Relaxed crystal structures

CaSnO2 (Pmmn), relaxed in r2SCAN+rVV10:
{"group": "Pmmn", "origin": 2, "cell": {"a": 3.441, "b": 5.827, "c": 7.233}, "sites": [["Ca", "2a", 0.25, 0.25, 0.1], ["Sn", "2a", 0.25, 0.25, 0.6385], ["O", "4e", 0.25, 0.0068, 0.8278]]}

BaSnO2 (Pmmn), relaxed in r2SCAN+rVV10:
{"group": "Pmmn", "origin": 2, "cell": {"a": 3.937, "b": 6.396, "c": 7.534}, "sites": [["Ba", "2a", 0.25, 0.25, 0.1222], ["Sn", "2a", 0.25, 0.25, 0.6385], ["O", "4e", 0.25, 0.0216, 0.814]]}

SrGeO2 (Pmmn), relaxed in r2SCAN+rVV10:
{"group": "Pmmn", "origin": 2, "cell": {"a": 3.745, "b": 5.961, "c": 6.822}, "sites": [["Sr", "2a", 0.25, 0.25, 0.1348], ["Ge", "2a", 0.25, 0.25, 0.6448], ["O", "4e", 0.25, 0.0233, 0.8117]]}

SrPbO2 (Pmmn), relaxed in r2SCAN+rVV10:
{"group": "Pmmn", "origin": 2, "cell": {"a": 3.707, "b": 6.164, "c": 7.277}, "sites": [["Sr", "2a", 0.25, 0.25, 0.1034], ["Pb", "2a", 0.25, 0.25, 0.6181], ["O", "4e", 0.25, 0.0079, 0.8174]]}

CaPbO2 (Pmmn), relaxed in r2SCAN+rVV10:
{"group": "Pmmn", "origin": 2, "cell": {"a": 3.489, "b": 5.889, "c": 7.22}, "sites": [["Ca", "2a", 0.25, 0.25, 0.0926], ["Pb", "2a", 0.25, 0.25, 0.6234], ["O", "4e", 0.25, 0.0011, 0.8276]]}
